Relaxed surfaces of Pt2GeSP2 (Pca21)

Miller indices refer to the conventional cell with roughly a = 5.8 Å, b = 11.6 Å, c = 5.8 Å. A slab's termination, or an adsorbate's site, needn't be the most stable one. Unless it was free, the lattice is the bulk crystal's, which may come from another functional.

A (010) slab (4 Ge, 8 P, 8 Pt and 4 S atoms), relaxed in r2SCAN with the first 12 atoms held:
24
Lattice="5.7989 0 0 0 5.8191 0 0 0 24.2576" pbc="T T F"
Ge 2.248 3.575 10.056
Ge 5.148 5.153 10.056
Pt 0.017 2.93 10.823
Pt 2.916 5.798 10.823
S 0.646 0.644 11.46
S 3.545 2.266 11.46
P 0.639 3.568 13.059
P 3.538 5.16 13.059
Pt 2.886 2.916 13.722
Pt 5.785 5.812 13.722
P 2.262 0.631 14.304
P 5.162 2.279 14.304
S 0.706 3.554 7.044
S 3.605 5.174 7.044
Pt 2.889 2.96 7.849
Pt 5.789 5.769 7.849
Ge 2.27 0.631 8.44
Ge 5.169 2.279 8.44
P 2.393 3.536 15.981
P 5.292 5.193 15.981
Pt 3.011 0.037 16.391
Pt 0.112 2.873 16.391
P 0.859 0.7 17.084
P 3.758 2.209 17.084

A (100) slab (8 Ge, 16 P, 16 Pt and 8 S atoms), relaxed in r2SCAN:
48
Lattice="5.7989 0 0 0 11.6366 0 0 0 24.2799" pbc="T T F"
S 0.652 3.538 7.015
P 2.215 0.726 7.2
P 0.675 9.577 7.17
Ge 2.097 6.46 7.307
Pt 2.88 4.222 7.814
Pt 0.031 7.395 7.815
Pt 0.037 1.404 7.926
Pt 2.828 10.276 7.956
S 3.562 8.003 8.194
Ge 5.173 5.014 8.274
P 3.521 2.021 8.393
P 5.187 10.842 8.41
Ge 2.232 5.072 10.037
P 0.646 2.08 10.051
S 0.665 8.035 10.051
P 2.27 10.875 10.095
Pt 0.011 4.302 10.618
Pt 2.899 1.426 10.685
Pt 2.942 7.373 10.671
Pt 5.794 10.281 10.726
P 5.161 0.825 11.309
S 3.552 3.677 11.303
Ge 5.182 6.618 11.33
P 3.572 9.594 11.32
Ge 2.282 6.618 12.95
P 2.261 0.825 12.971
S 0.653 3.677 12.977
P 0.673 9.594 12.96
Pt 0 1.426 13.595
Pt 0.043 7.373 13.609
Pt 2.894 10.281 13.554
Pt 2.911 4.302 13.662
P 3.545 2.08 14.228
Ge 5.132 5.072 14.243
S 3.564 8.035 14.229
P 5.17 10.875 14.185
P 0.622 2.021 15.887
P 2.288 10.842 15.87
Ge 2.274 5.014 16.006
S 0.663 8.003 16.086
Pt 5.728 10.276 16.324
Pt 2.937 1.404 16.354
Pt 5.779 4.222 16.466
Pt 2.931 7.395 16.465
Ge 4.996 6.46 16.972
P 5.115 0.726 17.08
P 3.574 9.577 17.109
S 3.551 3.538 17.265

A (001) slab (8 Ge, 16 P, 16 Pt and 8 S atoms), relaxed in r2SCAN with the first 24 atoms held:
48
Lattice="5.8191 0 0 0 11.6366 0 0 0 24.2153" pbc="T T F"
P 5.188 0.8 10.023
Ge 2.244 5.048 10.009
Ge 5.153 6.589 10.009
P 2.279 10.837 10.023
Pt 2.903 1.381 10.647
Pt 5.812 10.256 10.647
Pt 0.021 4.281 10.677
Pt 2.93 7.356 10.677
P 0.659 2.044 11.3
S 3.554 3.643 11.306
S 0.644 7.994 11.306
P 3.568 9.592 11.3
P 3.541 0.8 12.923
Ge 0.666 5.048 12.909
Ge 3.575 6.589 12.909
P 0.631 10.837 12.923
Pt 0.007 1.381 13.547
Pt 2.916 10.256 13.547
Pt 2.889 4.281 13.577
Pt 5.798 7.356 13.577
P 2.251 2.044 14.199
S 5.175 3.643 14.206
S 2.266 7.994 14.206
P 5.16 9.592 14.199
P 3.734 0.728 7.176
Ge 0.867 5.141 7.245
Ge 3.776 6.496 7.245
P 0.824 10.909 7.176
Pt 2.985 4.253 7.817
Pt 0.075 7.383 7.817
Pt 0.08 1.333 7.889
Pt 2.989 10.304 7.889
S 5.218 3.618 8.222
S 2.308 8.019 8.222
P 2.348 2.01 8.315
P 5.257 9.626 8.315
P 5.253 0.8 15.854
Ge 2.251 4.99 15.912
Ge 5.161 6.647 15.912
P 2.343 10.836 15.854
Pt 2.949 1.429 16.302
Pt 0.04 10.208 16.302
Pt 5.804 4.212 16.379
Pt 2.895 7.424 16.379
P 0.793 2.07 17.017
P 3.703 9.567 17.017
S 3.596 3.6 17.189
S 0.686 8.036 17.189

A (110) slab (8 Ge, 16 P, 16 Pt and 8 S atoms), relaxed in r2SCAN:
48
Lattice="5.7989 0 0 0 13.0104 0 0 0 24.2158" pbc="T T F"
S 0.726 10.147 7.121
P 4.806 0.246 7.327
Pt 2.813 9.334 7.725
Pt 5.568 2.383 7.844
S 0.669 4.686 7.811
Ge 5.06 8.681 8.047
P 3.392 2.795 8.342
P 2.676 12.846 8.369
Pt 2.881 5.013 8.865
Pt 5.793 11.77 8.915
Ge 2.22 7.398 9.115
P 3.576 10.995 9.136
Ge 5.197 5.44 9.613
P 0.654 2.086 9.937
Pt 0.052 7.869 10.136
Pt 2.923 1.28 10.176
P 5.2 0.399 10.503
P 0.698 10.175 10.591
S 3.546 8.148 10.948
Ge 2.261 4.801 11.212
Pt 0.042 3.826 11.435
Pt 2.936 10.497 11.438
S 3.578 3.006 11.785
P 2.315 12.719 11.923
P 5.215 10.699 12.293
S 0.679 7.402 12.431
Pt 2.941 6.582 12.781
Pt 0.037 12.922 12.778
Ge 5.161 5.607 13.003
S 0.646 2.259 13.268
P 3.597 0.233 13.625
P 2.301 10.009 13.713
Pt 0.023 9.127 14.04
Pt 2.951 2.538 14.08
P 3.553 8.322 14.279
Ge 2.297 4.967 14.603
Ge 5.12 3.009 15.101
P 0.676 12.423 15.08
Pt 2.894 11.649 15.3
Pt 5.781 5.395 15.35
P 5.576 10.572 15.847
P 0.492 7.613 15.874
Ge 2.16 1.726 16.169
S 3.568 5.721 16.405
Pt 2.669 8.025 16.371
Pt 5.713 1.074 16.491
P 1.906 10.162 16.889
S 3.626 0.26 17.094
